Orthorhombic BaCaAsI from first principles

BaCaAsI was built from BaCaPI (Pmm2; itself a randomly generated crystal) by replacing P by As.

We optimised the atoms and lattice with plane-wave PBEsol in VASP, keeping the symmetry. We then ran the hybrid HSE06 (VASP) on the result. For comparison we relaxed it with the machine-learned potential PET-OMAD-S and r2SCAN (VASP).

Computing times, on virtual CPUs of a shared server
Method | k-points | One run
PBEsol (VASP) | 6×6×4 | 2 min on 1 CPU
r2SCAN (VASP) | 6×6×4 | 3.2 min on 2 CPUs
HSE06 (VASP) | 3×3×2 | 2.3 min on 1 CPU
PET-OMAD-S | n/a | under 1 s on 1 CPU
One run is the wall time to compute the 4-atom cell from scratch, at fixed geometry with those k-points, plus any analysis of its bands, orbitals and charges, which differs between methods.

A machine-learned potential finds that this structure, once disturbed, distorts and gains at least 272 meV per atom. The HSE06 k-mesh misses a band edge, which was reached by a step of 0.37 eV along the PBEsol bands. Spin-orbit coupling is left out of the properties listed below, though the crystal holds I. The formation energy's elemental references include the I2 molecule. In r2SCAN, the valence edge lies off the points of symmetry and was only roughly located, which at times puts the hole mass 10% or more off.

{"space_group": "Pmm2 (No. 25)", "abc_angstrom": [4.873, 5.008, 7.571], "angles": [90, 90, 90], "sites": [["As", "1c", 0.5, 0, 0.3442], ["Ca", "1a", 0, 0, 0.5206], ["I", "1b", 0, 0.5, 0.7856], ["Ba", "1d", 0.5, 0.5, 0.1134]]}

Ba has 2 As at 3.05 and 2 I at 3.48 Å; Ca has 2 As at 2.78 and 2 I at 3.21 Å.

At 0 K, PET-OMAD-S finds it unstable against strain.

Property | PBEsol | HSE06 | PET-OMAD-S | r2SCAN
Band gap (eV) | 0.52 | 1.25 | n/a | 0.88
Formation energy (eV/atom) | −1.172 | n/a | −1.162 | −1.408
Volume per atom (Å³) | 46.19 | n/a | 46.44 | 48.02
Harmonic-mean electron mass (m_e) | 0.311 | n/a | n/a | 0.358
Harmonic-mean hole mass (m_e) | n/a | n/a | n/a | 1.33

In PBEsol the gap is indirect; the valence edge is mainly As p.